Relaxed point defects in Cu3Ga3Te4Se2 (C2)

Each is one defect in a periodic cell, named by the atoms that it adds and removes. Nearby atoms may have rearranged, and its site needn't be the most stable one. Unless it was free, the lattice is the bulk crystal's, which may come from another functional.

Ni in place of one Cu atom (Cu23Ga24NiSe16Te32, charge +1, atomic moments summing to 1.8 μB), relaxed in HSE06:
96
Lattice="0 -11.7493 0 1.902 -5.8747 -11.565 17.691 2.9373 0.0205" pbc="T T T"
Se 1.907 -10.308 -11.558
Cu 12.286 -11.664 -11.21
Cu 12.287 -5.792 -11.209
Te 4.704 -13.274 -11.055
Te 4.693 -7.383 -11.063
Ga 15.067 -14.739 -10.765
Ga 15.053 -8.851 -10.771
Te 7.585 -16.174 -10.627
Te 7.635 -10.25 -10.602
Ga 18.007 -11.795 -10.33
Ga 18.029 -5.931 -10.326
Te 10.536 -13.234 -10.18
Te 10.518 -7.338 -10.183
Cu 2.934 -11.796 -9.904
Cu 2.922 -5.926 -9.93
Se 13.424 -10.267 -9.611
Se 13.44 -4.408 -9.606
Ni 6.048 -14.601 -9.279
Cu 5.993 -8.757 -9.335
Te 16.296 -13.245 -9.034
Te 16.302 -7.372 -9.039
Ga 8.833 -11.793 -8.873
Ga 8.793 -5.96 -8.821
Se 19.102 -10.348 -8.666
Se 19.116 -4.475 -8.664
Ga 11.772 -8.876 -8.477
Ga 11.792 -3.014 -8.473
Te 4.236 -10.293 -8.295
Te 4.246 -4.433 -8.323
Cu 14.552 -11.682 -8.003
Cu 14.564 -5.815 -7.994
Se 7.12 -13.136 -7.677
Se 7.112 -7.343 -7.725
Cu 17.612 -8.843 -7.413
Cu 17.617 -2.974 -7.42
Te 10.028 -4.408 -7.151
Te 10.03 -10.282 -7.143
Ga 2.495 -14.699 -7.012
Ga 2.495 -8.855 -7.013
Te 12.923 -13.191 -6.725
Te 12.92 -7.317 -6.727
Ga 5.517 -5.926 -6.552
Ga 5.425 -11.746 -6.517
Te 15.842 -10.293 -6.272
Te 15.853 -4.42 -6.269
Cu 8.274 -8.723 -6.123
Cu 8.272 -2.852 -6.124
Se 18.638 -7.346 -5.761
Se 0.966 -4.414 -5.796
Cu 11.334 -11.664 -5.415
Cu 11.33 -5.794 -5.421
Te 3.743 -13.259 -5.259
Te 3.743 -7.35 -5.302
Ga 14.101 -8.861 -4.981
Ga 14.112 -2.984 -4.985
Te 6.679 -10.245 -4.817
Te 6.676 -4.378 -4.82
Ga 17.078 -0.044 -4.556
Ga 17.071 -5.921 -4.538
Te 9.571 -7.348 -4.393
Te 9.564 -1.465 -4.396
Cu 1.97 -11.788 -4.137
Cu 1.978 -5.907 -4.132
Se 12.471 -10.274 -3.812
Se 12.48 -4.4 -3.828
Cu 5.038 -8.73 -3.567
Cu 5.033 -2.898 -3.53
Te 15.347 -7.373 -3.254
Te 15.361 -1.497 -3.263
Ga 7.819 -11.824 -3.064
Ga 7.837 -5.947 -3.066
Se 0.483 -7.412 -2.889
Se 0.477 -1.548 -2.902
Ga 10.811 -8.881 -2.681
Ga 10.822 -3.013 -2.701
Te 3.286 -10.287 -2.546
Te 3.284 -4.451 -2.483
Cu 13.604 -5.813 -2.218
Cu 13.617 0.062 -2.221
Se 6.167 -7.341 -1.941
Se 6.15 -1.463 -1.933
Cu 16.663 -8.858 -1.645
Cu 16.664 -2.974 -1.637
Te 9.053 -10.293 -1.355
Te 9.075 -4.411 -1.37
Ga 1.531 -8.897 -1.244
Ga 1.541 -2.993 -1.227
Te 11.969 -1.441 -0.958
Te 11.973 -7.322 -0.941
Ga 4.573 -5.918 -0.77
Ga 4.473 -0.077 -0.836
Te 14.888 -4.416 -0.491
Te 14.902 1.446 -0.486
Cu 7.3 -8.73 -0.324
Cu 7.325 -2.847 -0.346
Se 17.671 -7.36 0.021

Ni in place of one Cu atom (Cu23Ga24NiSe16Te32, atomic moments summing to 1 μB), loosely relaxed in HSE06:
96
Lattice="0 -11.7493 0 1.902 -5.8747 -11.565 17.691 2.9373 0.0205" pbc="T T T"
Cu 12.283 -11.666 -11.206
Cu 12.284 -5.794 -11.208
Te 4.699 -7.366 -11.058
Te 4.686 -13.249 -11.034
Ga 15.06 -14.732 -10.766
Ga 15.059 -8.855 -10.769
Te 7.621 -16.151 -10.605
Te 7.632 -10.269 -10.602
Ga 18.03 -11.795 -10.325
Ga 18.031 -5.916 -10.326
Te 10.526 -13.225 -10.173
Te 10.53 -7.356 -10.175
Cu 2.924 -11.775 -9.907
Cu 2.933 -5.906 -9.91
Se 13.437 -10.278 -9.608
Se 13.435 -4.404 -9.607
Ni 6.048 -14.606 -9.33
Cu 6 -8.755 -9.334
Te 16.304 -13.245 -9.037
Te 16.302 -7.366 -9.042
Ga 8.786 -5.956 -8.851
Ga 8.788 -11.825 -8.843
Se 19.106 -10.345 -8.656
Se 1.427 -7.411 -8.681
Ga 11.773 -8.895 -8.476
Ga 11.775 -3.016 -8.476
Te 4.241 -10.295 -8.291
Te 4.253 -4.401 -8.319
Cu 14.563 -11.688 -7.994
Cu 14.559 -5.815 -7.995
Se 7.111 -13.201 -7.707
Se 7.115 -7.337 -7.721
Cu 17.614 -8.837 -7.411
Cu 17.621 -2.972 -7.416
Te 10.025 -4.418 -7.151
Te 10.025 -10.289 -7.145
Ga 2.517 -14.726 -7.018
Ga 2.513 -8.846 -7.005
Te 12.922 -13.194 -6.728
Te 12.918 -7.321 -6.73
Ga 5.47 -11.791 -6.557
Ga 5.487 -5.902 -6.59
Te 15.848 -10.294 -6.267
Te 15.849 -4.42 -6.271
Cu 8.27 -8.723 -6.118
Cu 8.274 -2.848 -6.122
Se 0.956 -10.279 -5.78
Se 0.96 -4.411 -5.787
Cu 11.332 -11.665 -5.417
Cu 11.33 -5.793 -5.418
Te 3.745 -13.25 -5.272
Te 3.754 -7.345 -5.291
Ga 14.104 -8.86 -4.984
Ga 14.11 -2.984 -4.986
Te 6.669 -10.256 -4.825
Te 6.673 -4.385 -4.831
Ga 17.081 -5.916 -4.541
Ga 17.088 -0.045 -4.548
Te 9.566 -7.342 -4.385
Te 9.57 -1.466 -4.389
Cu 1.988 -11.777 -4.126
Cu 1.981 -5.905 -4.128
Se 12.48 -10.276 -3.817
Se 12.484 -4.401 -3.823
Cu 5.036 -8.738 -3.558
Cu 5.036 -2.893 -3.544
Te 15.352 -7.372 -3.26
Te 15.358 -1.496 -3.264
Ga 7.812 -11.826 -3.066
Ga 7.807 -5.952 -3.065
Se 0.48 -7.414 -2.897
Se 0.484 -1.543 -2.898
Ga 10.812 -8.889 -2.691
Ga 10.818 -3.014 -2.698
Te 3.29 -10.286 -2.506
Te 3.288 -4.438 -2.494
Cu 13.611 -5.816 -2.214
Cu 13.617 0.06 -2.217
Se 6.148 -7.342 -1.923
Se 6.153 -1.47 -1.935
Cu 16.667 -8.855 -1.644
Cu 16.667 -2.975 -1.639
Te 9.068 -10.295 -1.368
Te 9.072 -4.422 -1.373
Ga 1.555 -8.854 -1.215
Ga 1.559 -2.984 -1.22
Te 11.972 -1.446 -0.953
Te 11.969 -7.323 -0.948
Ga 4.519 -5.933 -0.756
Ga 4.526 -0.047 -0.786
Te 14.895 -4.42 -0.487
Te 14.894 1.455 -0.487
Cu 7.314 -8.733 -0.331
Cu 7.32 -2.855 -0.342
Se 17.682 -7.357 0.015
Se 17.685 -1.476 0.021

Ni in place of one Cu atom (Cu23Ga24NiSe16Te32, charge -1), relaxed in HSE06:
96
Lattice="0 -11.7493 0 1.902 -5.8747 -11.565 17.691 2.9373 0.0205" pbc="T T T"
Cu 12.276 -11.668 -11.2
Cu 12.275 -5.795 -11.204
Te 4.702 -7.349 -11.051
Te 4.743 -13.287 -10.963
Ga 15.061 -14.731 -10.766
Ga 15.065 -8.861 -10.768
Te 7.55 -16.041 -10.554
Te 7.622 -10.278 -10.608
Ga 18.052 -11.793 -10.32
Ga 18.046 -5.918 -10.321
Te 10.51 -13.219 -10.171
Te 10.515 -7.348 -10.171
Cu 2.945 -11.793 -9.927
Cu 2.943 -5.886 -9.885
Se 13.435 -10.274 -9.606
Se 13.428 -4.395 -9.611
Ni 5.988 -14.623 -9.341
Cu 6.002 -8.754 -9.332
Te 16.308 -13.239 -9.041
Te 16.306 -7.365 -9.04
Ga 8.733 -5.916 -8.895
Ga 8.719 -11.864 -8.828
Se 1.44 -13.293 -8.675
Se 1.435 -7.416 -8.67
Ga 11.752 -8.895 -8.481
Ga 11.747 -3.016 -8.483
Te 4.321 -4.364 -8.364
Te 4.247 -10.31 -8.293
Cu 14.56 -11.691 -7.996
Cu 14.552 -5.816 -8.003
Se 7.059 -13.302 -7.786
Se 7.107 -7.324 -7.721
Cu 17.623 -8.853 -7.424
Cu 17.618 -2.977 -7.418
Te 10.01 -10.298 -7.159
Te 10.013 -4.422 -7.159
Ga 2.559 -14.769 -7.03
Ga 2.531 -8.858 -6.998
Te 12.914 -13.2 -6.731
Te 12.915 -7.327 -6.73
Ga 5.514 -11.84 -6.597
Ga 5.447 -5.893 -6.606
Te 15.85 -10.3 -6.27
Te 15.843 -4.428 -6.274
Cu 8.264 -8.722 -6.126
Cu 8.254 -2.843 -6.144
Se 18.641 -7.349 -5.766
Se 18.641 -1.475 -5.768
Cu 11.326 -11.661 -5.424
Cu 11.325 -5.788 -5.426
Te 3.745 -13.234 -5.287
Te 3.753 -7.358 -5.268
Ga 14.112 -8.857 -4.988
Ga 14.109 -2.982 -4.989
Te 6.667 -10.269 -4.835
Te 6.668 -4.39 -4.836
Ga 17.09 -5.911 -4.541
Ga 17.09 -0.048 -4.542
Te 9.569 -7.347 -4.392
Te 9.565 -1.476 -4.403
Cu 1.985 -11.778 -4.125
Cu 1.974 -5.904 -4.131
Se 12.483 -10.272 -3.826
Se 12.481 -4.397 -3.827
Cu 5.047 -2.87 -3.559
Cu 5.042 -8.763 -3.541
Te 15.356 -7.366 -3.259
Te 15.348 -1.488 -3.256
Ga 7.814 -11.825 -3.071
Ga 7.802 -5.95 -3.072
Se 0.476 -7.412 -2.893
Se 0.475 -1.539 -2.891
Ga 10.805 -8.893 -2.697
Ga 10.806 -3.012 -2.702
Te 3.289 -10.306 -2.488
Te 3.297 -4.427 -2.514
Cu 13.609 -5.815 -2.216
Cu 13.606 0.065 -2.21
Se 6.152 -7.335 -1.931
Se 6.16 -1.461 -1.935
Cu 16.671 -8.84 -1.628
Cu 16.667 -2.97 -1.637
Te 9.062 -10.288 -1.364
Te 9.07 -4.418 -1.37
Ga 1.597 -8.811 -1.183
Ga 1.58 -2.973 -1.218
Te 11.966 -7.325 -0.947
Te 11.967 -1.452 -0.945
Ga 4.484 -5.952 -0.757
Ga 4.565 -0.012 -0.736
Te 14.901 -4.429 -0.486
Te 14.9 1.451 -0.483
Cu 7.297 -8.735 -0.327
Cu 7.313 -2.856 -0.336
Se 0.013 -10.279 0.001
Se 0.007 -4.409 -0.005

Ni in place of one Cu atom (Cu23Ga24NiSe16Te32, charge +3), relaxed in HSE06:
96
Lattice="0 -11.7493 0 1.902 -5.8747 -11.565 17.691 2.9373 0.0205" pbc="T T T"
Se 1.918 -10.331 -11.559
Cu 12.274 -11.671 -11.212
Cu 12.274 -5.795 -11.206
Te 4.688 -7.378 -11.059
Te 4.749 -13.293 -11.024
Ga 15.09 -14.748 -10.756
Ga 15.07 -8.857 -10.761
Te 7.542 -16.109 -10.607
Te 7.633 -10.236 -10.598
Ga 18.033 -11.795 -10.321
Ga 18.057 -5.941 -10.316
Te 10.533 -13.245 -10.182
Te 10.506 -7.337 -10.184
Cu 2.946 -11.825 -9.91
Cu 2.922 -5.925 -9.926
Se 13.41 -10.273 -9.616
Se 13.433 -4.417 -9.61
Ni 6.014 -14.612 -9.267
Cu 5.978 -8.758 -9.333
Te 16.291 -13.238 -9.018
Te 16.298 -7.369 -9.023
Ga 8.825 -11.795 -8.869
Ga 8.77 -5.934 -8.838
Se 19.112 -10.346 -8.656
Se 1.429 -7.414 -8.681
Ga 11.778 -8.865 -8.467
Ga 11.798 -3.013 -8.465
Te 4.237 -10.314 -8.302
Te 4.267 -4.436 -8.341
Cu 14.535 -11.681 -8.009
Cu 14.557 -5.812 -7.996
Se 7.113 -13.167 -7.728
Se 7.116 -7.349 -7.731
Cu 17.61 -8.853 -7.41
Cu 17.617 -2.983 -7.421
Te 10.026 -10.279 -7.138
Te 10.013 -4.405 -7.147
Ga 2.526 -14.714 -7.019
Ga 2.512 -8.86 -7.01
Te 12.922 -13.19 -6.711
Te 12.922 -7.309 -6.713
Ga 5.522 -5.923 -6.564
Ga 5.457 -11.769 -6.533
Te 15.839 -10.312 -6.278
Te 15.855 -4.437 -6.269
Cu 8.266 -8.729 -6.126
Cu 8.253 -2.849 -6.142
Se 18.639 -7.353 -5.763
Se 0.967 -4.416 -5.801
Cu 11.32 -11.672 -5.416
Cu 11.316 -5.797 -5.426
Te 3.742 -13.252 -5.26
Te 3.745 -7.348 -5.295
Ga 14.117 -8.867 -4.974
Ga 14.131 -2.992 -4.976
Te 6.666 -10.233 -4.814
Te 6.674 -4.37 -4.82
Ga 17.096 -5.924 -4.524
Ga 17.099 -0.048 -4.547
Te 9.571 -7.365 -4.396
Te 9.552 -1.478 -4.402
Cu 1.965 -11.795 -4.138
Cu 1.971 -5.916 -4.141
Se 12.46 -10.282 -3.816
Se 12.468 -4.405 -3.835
Cu 5.022 -8.729 -3.556
Cu 5.022 -2.9 -3.531
Te 15.338 -7.368 -3.238
Te 15.35 -1.49 -3.242
Ga 7.814 -11.819 -3.072
Ga 7.844 -5.942 -3.073
Se 0.487 -7.409 -2.874
Se 0.478 -1.548 -2.893
Ga 10.818 -8.879 -2.669
Ga 10.826 -3.007 -2.695
Te 3.279 -10.297 -2.544
Te 3.288 -4.467 -2.498
Cu 13.586 -5.81 -2.225
Cu 13.6 0.064 -2.22
Se 6.175 -7.345 -1.946
Se 6.147 -1.464 -1.937
Cu 16.663 -8.863 -1.642
Cu 16.659 -2.982 -1.634
Te 9.065 -4.407 -1.36
Te 9.037 -10.297 -1.346
Ga 1.557 -8.885 -1.22
Ga 1.563 -3.001 -1.225
Te 11.978 -7.321 -0.924
Te 11.966 -1.435 -0.941
Ga 4.585 -5.924 -0.768
Ga 4.489 -0.065 -0.82
Te 14.882 -4.435 -0.496
Te 14.907 1.423 -0.492
Cu 7.29 -8.733 -0.319
Cu 7.316 -2.844 -0.347
Se 17.677 -7.364 0.021
